Relaxed structures from a DFT study of the etch step (*Ge)2(*GeH)SiF + HF(g) + H2O(g) → (*Ge)2SiF2 + *GeH2 + H2O(g) (HF breaking the Si-Ge dimer bond, with H2O as the proton's relay) on Si0.5Ge0.5(100)-(2×1), with one H on each dimer atom

They can include metastable forms and reference structures, such as a clean host or a free molecule. Learned potentials proposed many of the starting structures, and made any amorphous part.

A slab (F2Ge28H26OSi28), relaxed in r2SCAN+rVV10 with the first 32 atoms held:
85
Lattice="11.0667 0 0 0 11.0667 0 0 0 25" pbc="T T F"
H 3.598 0.842 6.015
H 9.121 0.841 6.005
H 4.704 1.916 6.021
H 10.257 1.954 6.036
H 0.807 3.582 6.037
H 6.372 3.599 6.016
H 1.93 4.685 6.029
H 7.483 4.721 6.046
H 9.133 6.326 6.044
H 3.584 6.371 6
H 4.724 7.489 6.036
H 10.237 7.505 6.044
H 0.831 9.102 6.049
H 6.342 9.119 6.042
H 1.928 10.234 6.016
H 7.467 10.225 6.018
Ge 2.767 0 6.959
Ge 8.3 0 6.959
Si 0 2.767 6.959
Ge 5.533 2.767 6.959
Ge 2.767 5.533 6.959
Si 8.3 5.533 6.959
Si 0 8.3 6.959
Si 5.533 8.3 6.959
Si 1.383 1.383 8.343
Ge 6.917 1.383 8.343
Si 4.15 4.15 8.343
Ge 9.683 4.15 8.343
Si 1.383 6.917 8.343
Si 6.917 6.917 8.343
Ge 4.15 9.683 8.343
Ge 9.683 9.683 8.343
Si 2.725 2.809 9.674
Si 0.05 5.515 9.703
Ge 5.533 5.534 9.719
Ge 2.751 8.278 9.742
Si 8.259 8.305 9.689
Si 5.551 11.047 9.714
Ge 0 0.04 9.761
Ge 8.334 2.738 9.786
Ge 4.118 1.384 10.981
Ge 9.667 6.904 10.988
Si 1.368 4.132 11.134
Si 6.933 4.163 11.054
Si 1.392 9.694 11.065
Si 9.715 1.392 11.226
Ge 4.163 6.922 11.218
Ge 6.909 9.669 11.172
Si 8.273 5.55 12.349
Ge 5.535 2.775 12.359
Ge 11.045 8.323 12.386
Si 2.769 11.058 12.351
Si 0.04 2.758 12.567
Ge 2.73 5.497 12.615
Si 5.535 8.309 12.637
Ge 8.346 11.056 12.645
Si 1.454 1.283 13.814
Ge 9.628 4.227 13.827
Si 6.987 6.846 13.839
Si 4.081 9.779 13.831
Ge 6.829 1.442 13.929
Ge 4.226 4.077 13.941
Si 9.78 9.613 13.943
Ge 1.307 6.995 13.952
Si 4.993 0.461 15.104
Ge 3.253 2.18 15.134
Si 6.063 5.083 15.105
Si 10.505 6.053 15.087
Ge 8.779 7.788 15.138
Ge 2.274 8.901 15.142
Si 0.513 10.606 15.095
Ge 7.774 3.331 15.152
H 0.182 0.004 16.47
H 5.34 0.049 16.496
H 5.72 5.492 16.499
H 2.827 2.523 16.571
H 8.192 2.992 16.593
F 10.864 5.515 16.591
H 8.337 8.112 16.568
H 2.714 8.555 16.57
F 11.011 8.477 17.381
H 0.488 7.862 17.884
H 0.923 5.975 18.014
O 1.304 6.692 18.541
H 1.061 6.507 19.452

A slab (F2Ge28H26OSi28), relaxed in r2SCAN+rVV10 with the first 32 atoms held:
85
Lattice="11.0667 0 0 0 11.0667 0 0 0 25" pbc="T T F"
H 3.598 0.842 6.015
H 9.121 0.841 6.005
H 4.704 1.916 6.021
H 10.257 1.954 6.036
H 0.807 3.582 6.037
H 6.372 3.599 6.016
H 1.93 4.685 6.029
H 7.483 4.721 6.046
H 9.133 6.326 6.044
H 3.584 6.371 6
H 4.724 7.489 6.036
H 10.237 7.505 6.044
H 0.831 9.102 6.049
H 6.342 9.119 6.042
H 1.928 10.234 6.016
H 7.467 10.225 6.018
Ge 2.767 0 6.959
Ge 8.3 0 6.959
Si 0 2.767 6.959
Ge 5.533 2.767 6.959
Ge 2.767 5.533 6.959
Si 8.3 5.533 6.959
Si 0 8.3 6.959
Si 5.533 8.3 6.959
Si 1.383 1.383 8.343
Ge 6.917 1.383 8.343
Si 4.15 4.15 8.343
Ge 9.683 4.15 8.343
Si 1.383 6.917 8.343
Si 6.917 6.917 8.343
Ge 4.15 9.683 8.343
Ge 9.683 9.683 8.343
Si 2.723 2.806 9.674
Si 0.047 5.512 9.703
Ge 5.54 5.532 9.721
Ge 2.757 8.277 9.74
Si 8.256 8.303 9.689
Si 5.549 11.045 9.714
Ge 11.064 0.047 9.759
Ge 8.333 2.744 9.787
Ge 4.118 1.383 10.981
Ge 9.657 6.894 10.989
Si 1.362 4.126 11.134
Si 6.94 4.167 11.068
Si 1.397 9.702 11.05
Si 9.714 1.4 11.227
Ge 4.171 6.92 11.218
Ge 6.905 9.666 11.173
Ge 11.045 8.329 12.349
Ge 5.535 2.773 12.357
Si 8.279 5.549 12.383
Si 2.767 11.057 12.353
Ge 8.336 0 12.632
Si 0.031 2.764 12.584
Ge 2.738 5.486 12.598
Si 5.539 8.303 12.65
Si 1.46 1.29 13.82
Si 4.081 9.779 13.836
Ge 6.829 1.447 13.93
Ge 4.232 4.079 13.933
Ge 9.621 4.22 13.88
Si 6.981 6.838 13.876
Ge 1.302 6.991 13.897
Si 9.777 9.614 13.898
Si 4.994 0.464 15.105
Ge 3.259 2.186 15.137
Si 6.044 5.074 15.141
Si 10.533 6.07 15.089
Ge 8.798 7.804 15.126
Ge 2.26 8.879 15.113
Si 0.505 10.592 15.061
Ge 7.754 3.321 15.192
H 5.343 0.05 16.496
H 5.623 5.473 16.509
H 0.158 10.994 16.458
H 2.833 2.531 16.572
H 8.166 2.928 16.614
F 11.01 5.672 16.599
H 8.42 8.212 16.557
H 2.648 8.523 16.558
F 8.082 5.605 17.469
H 8.708 6.014 18.075
H 10.599 6.429 18.31
O 9.875 6.642 18.916
H 9.834 7.602 18.944

A slab (F2Ge28H26OSi28), relaxed in r2SCAN+rVV10 with the first 32 atoms held:
85
Lattice="11.0667 0 0 0 11.0667 0 0 0 25" pbc="T T F"
H 3.598 0.842 6.015
H 9.121 0.841 6.005
H 4.704 1.916 6.021
H 10.257 1.954 6.036
H 0.807 3.582 6.037
H 6.372 3.599 6.016
H 1.93 4.685 6.029
H 7.483 4.721 6.046
H 9.133 6.326 6.044
H 3.584 6.371 6
H 4.724 7.489 6.036
H 10.237 7.505 6.044
H 0.831 9.102 6.049
H 6.342 9.119 6.042
H 1.928 10.234 6.016
H 7.467 10.225 6.018
Ge 2.767 0 6.959
Ge 8.3 0 6.959
Si 0 2.767 6.959
Ge 5.533 2.767 6.959
Ge 2.767 5.533 6.959
Si 8.3 5.533 6.959
Si 0 8.3 6.959
Si 5.533 8.3 6.959
Si 1.383 1.383 8.343
Ge 6.917 1.383 8.343
Si 4.15 4.15 8.343
Ge 9.683 4.15 8.343
Si 1.383 6.917 8.343
Si 6.917 6.917 8.343
Ge 4.15 9.683 8.343
Ge 9.683 9.683 8.343
Si 2.724 2.808 9.674
Si 0.05 5.516 9.703
Ge 5.534 5.534 9.72
Ge 2.75 8.279 9.742
Si 8.258 8.304 9.689
Si 5.553 11.046 9.713
Ge 0 0.041 9.762
Ge 8.334 2.737 9.785
Ge 4.119 1.383 10.979
Ge 9.668 6.906 10.99
Si 1.368 4.132 11.134
Si 6.936 4.162 11.054
Si 1.389 9.693 11.065
Si 9.715 1.393 11.227
Ge 4.161 6.921 11.218
Ge 6.909 9.669 11.172
Si 2.773 11.054 12.348
Ge 5.531 2.78 12.357
Si 8.281 5.544 12.351
Ge 11.036 8.332 12.389
Si 0.039 2.76 12.57
Ge 2.726 5.5 12.616
Si 5.534 8.306 12.636
Ge 8.347 11.056 12.644
Si 1.461 1.283 13.805
Ge 9.643 4.237 13.842
Si 6.99 6.842 13.831
Si 4.076 9.771 13.836
Ge 6.828 1.442 13.92
Ge 4.223 4.08 13.942
Ge 1.294 6.994 13.944
Si 9.771 9.62 13.953
Si 4.985 0.468 15.089
Ge 3.247 2.186 15.138
Ge 7.769 3.339 15.137
Si 6.058 5.09 15.106
Si 10.511 6.062 15.123
Ge 8.774 7.786 15.133
Ge 2.262 8.892 15.142
Si 0.515 10.612 15.085
H 0.222 0.024 16.463
H 5.341 0.053 16.487
H 5.725 5.494 16.503
H 2.825 2.517 16.577
H 8.178 2.993 16.589
F 10.868 5.599 16.621
H 8.303 8.088 16.557
H 2.675 8.548 16.579
O 8.374 11.048 16.828
H 8.496 0.932 16.947
H 7.425 10.901 16.926
H 9.419 10.018 17.6
F 10.036 9.402 17.969

A slab (F2Ge28H26OSi28), relaxed in r2SCAN+rVV10 with the first 32 atoms held:
85
Lattice="11.0667 0 0 0 11.0667 0 0 0 25" pbc="T T F"
H 3.598 0.842 6.015
H 9.121 0.841 6.005
H 4.704 1.916 6.021
H 10.257 1.954 6.036
H 0.807 3.582 6.037
H 6.372 3.599 6.016
H 1.93 4.685 6.029
H 7.483 4.721 6.046
H 9.133 6.326 6.044
H 3.584 6.371 6
H 4.724 7.489 6.036
H 10.237 7.505 6.044
H 0.831 9.102 6.049
H 6.342 9.119 6.042
H 1.928 10.234 6.016
H 7.467 10.225 6.018
Ge 2.767 0 6.959
Ge 8.3 0 6.959
Si 0 2.767 6.959
Ge 5.533 2.767 6.959
Ge 2.767 5.533 6.959
Si 8.3 5.533 6.959
Si 0 8.3 6.959
Si 5.533 8.3 6.959
Si 1.383 1.383 8.343
Ge 6.917 1.383 8.343
Si 4.15 4.15 8.343
Ge 9.683 4.15 8.343
Si 1.383 6.917 8.343
Si 6.917 6.917 8.343
Ge 4.15 9.683 8.343
Ge 9.683 9.683 8.343
Si 2.724 2.806 9.675
Si 0.05 5.511 9.703
Ge 5.537 5.532 9.72
Ge 2.753 8.278 9.74
Si 8.257 8.305 9.687
Si 5.549 11.048 9.714
Ge 11.066 0.044 9.761
Ge 8.334 2.741 9.787
Ge 4.115 1.382 10.986
Ge 9.662 6.899 10.983
Si 1.36 4.119 11.136
Si 6.939 4.165 11.063
Si 1.398 9.702 11.058
Si 9.721 1.403 11.229
Ge 4.164 6.919 11.215
Ge 6.908 9.671 11.169
Ge 5.534 2.777 12.36
Si 8.286 5.546 12.365
Ge 11.045 8.325 12.359
Si 2.762 11.062 12.362
Ge 8.345 0.001 12.632
Si 0.04 2.756 12.595
Ge 2.732 5.483 12.6
Si 5.532 8.311 12.633
Si 1.458 1.282 13.845
Si 6.977 6.846 13.833
Si 4.083 9.778 13.832
Ge 6.826 1.439 13.927
Ge 4.217 4.069 13.943
Ge 9.635 4.226 13.869
Ge 1.307 6.987 13.91
Si 9.785 9.622 13.91
Si 4.996 0.459 15.108
Si 6.048 5.087 15.101
Si 10.511 6.088 15.08
Ge 8.776 7.808 15.101
Ge 2.27 8.874 15.116
Si 0.515 10.582 15.088
Ge 3.257 2.175 15.156
Ge 7.756 3.336 15.154
F 10.991 2.576 16.132
H 5.358 0.039 16.494
H 5.709 5.499 16.497
H 8.386 8.142 16.55
H 0.18 10.938 16.494
H 2.857 2.521 16.596
H 8.124 2.995 16.611
F 10.875 5.744 16.64
H 2.675 8.511 16.554
H 10.786 2.907 17.018
H 10.56 4.537 18.018
O 10.446 3.63 18.34
H 9.506 3.544 18.525
